Relaxed point defects in HfGe (Pnma)

Each is one defect in a periodic cell, named by the atoms that it adds and removes. Nearby atoms may have rearranged, and its site needn't be the most stable one. Unless it was free, the lattice is the bulk crystal's, which may come from another functional.

Ag in place of one Hf atom (AgGe24Hf23), relaxed in r2SCAN:
48
Lattice="6.9618 -3.9141 -5.3295 6.9618 -3.9141 5.3295 6.9618 -15.6564 0" pbc="T T T"
Hf 8.222 -6.853 -4.594
Ge 10.109 -12.711 -4.502
Ge 13.609 -16.613 -3.484
Ge 6.624 -4.908 -3.471
Hf 11.697 -14.64 -3.391
Hf 11.691 -10.758 -3.351
Hf 4.702 -2.913 -3.378
Hf 16.164 -20.558 -1.968
Hf 9.223 -12.716 -1.957
Hf 9.212 -8.817 -1.941
Ge 14.263 -18.594 -1.803
Ge 14.274 -14.662 -1.827
Ge 7.312 -10.776 -1.817
Ge 7.302 -6.865 -1.824
Ge 17.748 -18.594 -0.851
Ge 10.819 -14.678 -0.87
Ge 10.795 -10.758 -0.799
Ge 10.774 -6.84 -0.831
Ge 3.842 -2.938 -0.819
Hf 12.701 -16.634 -0.73
Hf 12.697 -12.709 -0.706
Hf 5.724 -8.819 -0.713
Hf 12.683 -8.786 -0.707
Hf 5.733 -4.901 -0.726
Hf 15.157 -18.583 0.715
Ag 8.089 -14.696 0.713
Hf 15.159 -14.672 0.729
Hf 8.223 -10.745 0.726
Hf 8.216 -6.83 0.727
Ge 17.077 -20.515 0.828
Ge 10.093 -16.622 0.789
Ge 10.074 -12.749 0.781
Ge 10.122 -8.793 0.839
Ge 3.159 -4.899 0.84
Ge 13.584 -16.641 1.818
Ge 13.586 -12.72 1.844
Ge 6.644 -8.783 1.839
Ge 6.631 -4.883 1.822
Hf 11.7 -14.683 1.957
Hf 11.675 -10.781 1.965
Hf 4.742 -2.945 1.95
Hf 16.188 -20.553 3.372
Hf 9.204 -12.719 3.363
Hf 9.216 -8.796 3.389
Ge 14.272 -18.592 3.494
Ge 7.312 -6.838 3.526
Ge 10.776 -10.771 4.508
Hf 12.68 -16.638 4.615

Ag in place of one Ge atom (AgGe23Hf24), relaxed in r2SCAN:
48
Lattice="6.9618 -3.9141 -5.3295 6.9618 -3.9141 5.3295 6.9618 -15.6564 0" pbc="T T T"
Hf 8.2 -6.848 -4.615
Ge 10.115 -12.725 -4.49
Ge 13.609 -16.674 -3.467
Ge 6.648 -4.857 -3.468
Hf 11.699 -14.686 -3.387
Hf 11.682 -10.766 -3.38
Hf 4.672 -2.942 -3.424
Hf 16.195 -20.593 -1.952
Ag 14.213 -18.592 -1.882
Hf 9.199 -12.717 -1.949
Hf 9.195 -8.816 -1.948
Ge 14.259 -14.671 -1.837
Ge 7.289 -10.771 -1.831
Ge 7.287 -6.858 -1.837
Ge 3.868 -2.933 -0.851
Ge 17.719 -18.601 -0.841
Ge 10.774 -14.66 -0.845
Ge 10.777 -10.761 -0.83
Ge 10.787 -6.862 -0.846
Hf 12.666 -16.583 -0.682
Hf 12.686 -12.707 -0.713
Hf 5.72 -8.827 -0.709
Hf 12.69 -8.812 -0.701
Hf 5.704 -4.945 -0.678
Hf 8.212 -14.676 0.65
Hf 15.161 -14.683 0.712
Hf 8.196 -10.769 0.716
Hf 8.197 -6.841 0.705
Ge 17.061 -20.541 0.83
Hf 15.174 -18.584 0.757
Ge 10.107 -16.637 0.828
Ge 10.106 -12.709 0.836
Ge 10.087 -8.812 0.83
Ge 3.142 -4.891 0.831
Ge 13.584 -16.629 1.846
Ge 13.59 -12.715 1.833
Ge 6.632 -8.807 1.838
Ge 6.628 -4.893 1.848
Hf 11.667 -14.667 1.944
Hf 11.687 -10.752 1.947
Hf 4.723 -2.938 1.943
Hf 16.177 -20.55 3.383
Hf 9.235 -12.687 3.386
Hf 9.214 -8.798 3.392
Ge 14.248 -18.593 3.484
Ge 7.306 -6.844 3.499
Ge 10.78 -10.772 4.496
Hf 12.685 -16.632 4.629
